Relaxed structures from a DFT study of La on Al's site in GaAlAs2 (P-4m2)

They can include metastable forms and reference structures, such as a clean host or a free molecule. Learned potentials proposed many of the starting structures, and made any amorphous part.

A periodic cell (Al11As24Ga12La, charge -4), relaxed in DD-RSH-CAM:
48
Lattice="-4.0142 -8.0284 -5.6691 4.0142 -8.0284 5.6691 -8.0284 4.0142 5.6691" pbc="T T T"
La -2.848 -6.1 -3.299
Al -6.11 -6.086 -2.709
As -1.824 -12.007 -1.397
As -1.899 -8.037 -1.363
As -5.969 -4.005 -1.418
As -1.92 -4.036 -1.411
As -6.008 -8.077 -1.305
Ga -0.039 -0.103 -0.051
Ga -3.86 -12.092 0.018
Ga -3.899 -8.051 0.036
Ga -3.898 -3.943 -0.022
Ga -8.029 -8.021 0.089
Ga 0.042 -8.02 0.081
Ga 0.009 -3.97 0.08
Ga -7.947 -3.89 0.064
As -1.126 -14.152 0.747
As -4.001 -10.084 1.444
As -0.029 -10.052 1.392
As -8.001 -5.959 1.438
As -3.935 -5.967 1.38
As 0.08 -5.993 1.454
As -3.993 -1.973 1.482
As 0.043 -1.976 1.505
As -8.052 -1.926 1.503
Al 1.936 -10.166 2.787
Al -5.994 -10.031 2.834
Al -1.98 -10.041 2.831
Al -5.935 -5.96 2.772
Al -1.945 -6.007 2.831
Al -6.025 -1.947 2.844
Al -9.977 -5.99 2.911
Al 2.033 -6.013 2.943
Al -1.983 -1.99 2.883
As 1.983 -8.158 4.129
As -5.869 -7.967 4.101
As -1.918 -8.023 4.215
As -5.992 -3.982 4.236
As -5.987 -12.005 4.285
As -1.928 -4.016 4.268
As -6.019 0.044 4.287
Ga -3.92 -8.055 5.646
Ga 0.082 -7.997 5.705
Ga -3.971 -4.012 5.677
Ga -7.657 -8.133 5.829
As -4.073 -6.034 7.076
As -4.028 -2.024 7.141
As -0.121 -6.027 7.183
Al -2.111 -5.975 8.541

A periodic cell (Al11As24Ga12La, charge -3, net moment 1 μB), relaxed in DD-RSH-CAM:
48
Lattice="-4.0142 -8.0284 -5.6691 4.0142 -8.0284 5.6691 -8.0284 4.0142 5.6691" pbc="T T T"
La -2.714 -5.999 -3.361
Al -5.982 -6.063 -2.751
As -2.015 -11.941 -1.535
As -1.936 -7.98 -1.368
As -5.951 -4.018 -1.416
As -1.919 -4.04 -1.353
As -5.995 -8.061 -1.338
Ga -3.923 -8.057 0.035
Ga -3.916 -3.971 0.02
Ga -3.927 -12.087 0.053
Ga -8.01 -8.03 0.07
Ga 0.028 -8.041 0.064
Ga 0.023 -3.98 0.104
Ga -7.923 -3.938 0.057
As -1.013 -14.044 0.66
As 0.009 -10.087 1.419
As -3.966 -6.005 1.421
As -4.009 -10.07 1.471
As -7.988 -5.986 1.452
As 0.053 -6.02 1.459
As -7.947 -1.974 1.498
As -3.973 -1.988 1.497
As 0.019 -1.941 1.468
Al 1.985 -10.178 2.833
Al -1.978 -10.059 2.843
Al -5.956 -6.004 2.836
Al -1.961 -6.014 2.844
Al -10.011 -5.879 2.841
Al -6.003 -10.051 2.87
Al 2.019 -6.033 2.919
Al -5.97 -1.974 2.885
Al -1.969 -2 2.894
As 1.962 -8.15 4.139
As -5.928 -8.014 4.225
As -1.933 -8.032 4.222
As -5.958 -12.041 4.281
As -5.989 -4.011 4.267
As -1.953 -4.022 4.281
As -6.013 0.022 4.307
Ga -7.999 -7.954 5.549
Ga -3.907 -8.063 5.701
Ga 0.058 -8.024 5.712
Ga -3.976 -4.022 5.71
As -4.028 -6.044 7.113
As -0.045 -6.051 7.19
As -4.017 -2.018 7.154
Al -2.045 -6.017 8.546
Ga -4.036 -4.091 11.244

A periodic cell (Al11As24Ga12La, charge -1, net moment 1 μB), relaxed in DD-RSH-CAM:
48
Lattice="-4.0142 -8.0284 -5.6691 4.0142 -8.0284 5.6691 -8.0284 4.0142 5.6691" pbc="T T T"
Ga -3.965 -7.906 -5.579
As -3.672 -6.051 -4.024
Al -5.852 -6.048 -2.92
Al -1.984 -10.183 -2.777
As -5.989 -4.065 -1.508
As -1.971 -12.158 -1.375
As -6.096 -8.001 -1.431
As -2.237 -8.434 -1.204
As -2.137 -3.68 -1.231
Ga -7.999 -4.08 -0.133
Ga 0.044 -12.188 0.119
Ga -0.101 -8.2 0.06
Ga -4.208 -8.128 0.129
Ga -4.134 -3.967 0.098
Ga -0.063 -3.807 0.077
As -7.761 -1.99 1.042
As -0.035 -5.969 1.298
As -8.073 -6.019 1.398
As -4.053 -6.036 1.432
As -3.919 -1.936 1.443
As -4.095 -10.127 1.523
As 0.033 -10.128 1.494
As 0.051 -1.895 1.518
Al -5.945 -1.976 2.688
Al -2.016 -10.044 2.834
Al -6.075 -6.006 2.811
Al -1.988 -5.963 2.751
Al 1.959 -6.005 2.772
Al -6.112 -10.073 2.865
Al -1.956 -2 2.891
La -9.069 -2.066 3.536
As -1.941 -7.965 4.127
As -6.065 -12.086 4.222
As -6.075 -8.025 4.209
As 2.071 -7.934 4.238
As -6.127 -3.964 4.153
As -2.03 -4.027 4.241
As -6.162 0.006 4.17
Ga -3.98 -7.955 5.498
Ga 0.034 -7.992 5.621
Ga -4.086 -3.989 5.628
Ga -4.131 0.029 5.603
Ga -0.003 -4.043 5.674
As -4.025 -6.027 7.036
As -4.065 -1.97 7.041
As 0.066 -6.033 7.103
Al -2.001 -6.022 8.443
Al -5.978 -5.926 8.526

A periodic cell (Al11As24Ga12La, charge +1, net moment 1 μB), relaxed in DD-RSH-CAM:
48
Lattice="-4.0142 -8.0284 -5.6691 4.0142 -8.0284 5.6691 -8.0284 4.0142 5.6691" pbc="T T T"
Al -5.935 -6.044 -2.9
As -6.01 -4.051 -1.494
As -1.978 -12.152 -1.379
As -6.053 -8.018 -1.446
As -2.084 -8.586 -1.103
As -2.05 -3.466 -1.13
Ga -8.013 -4.054 -0.096
Ga 0.039 -8.163 0.08
Ga -4.159 -8.095 0.097
Ga -4.13 -3.96 0.063
Ga -11.992 -3.941 0.056
Ga 0.051 -3.86 0.08
As -7.879 -1.995 1.181
As -0.022 -6.008 1.325
As -8.016 -6.033 1.373
As -4.014 -6.017 1.413
As -4.057 -10.11 1.493
As 0.033 -10.122 1.5
As -3.967 -1.949 1.46
As 0.052 -1.92 1.516
As 0.196 -14.071 1.573
Al -6.005 -1.986 2.745
Al -6.077 -10.059 2.849
Al -2.011 -10.033 2.844
Al -9.966 -6.185 2.813
Al -6.042 -6.032 2.81
Al -1.986 -5.997 2.785
Al -1.972 -2.009 2.869
La -9.515 -2.02 3.516
As -6.045 -12.069 4.224
As -6.039 -8.032 4.212
As -1.953 -7.988 4.169
As -6.079 -3.999 4.179
As -2.012 -4.026 4.224
As -6.09 0.007 4.185
As 2.049 -7.929 4.267
Ga -3.978 -7.984 5.547
Ga 0.014 -8.004 5.645
Ga -4.044 -4 5.615
Ga -4.062 -0.008 5.619
Ga -7.977 -8.125 5.73
Ga -0.01 -4.038 5.667
As -3.992 -6.014 7.025
As -4.028 -2.004 7.043
As 0.03 -6.029 7.101
Al -6.029 -2.003 8.435
Al -2.008 -6.012 8.461
Al -5.956 -5.862 8.455
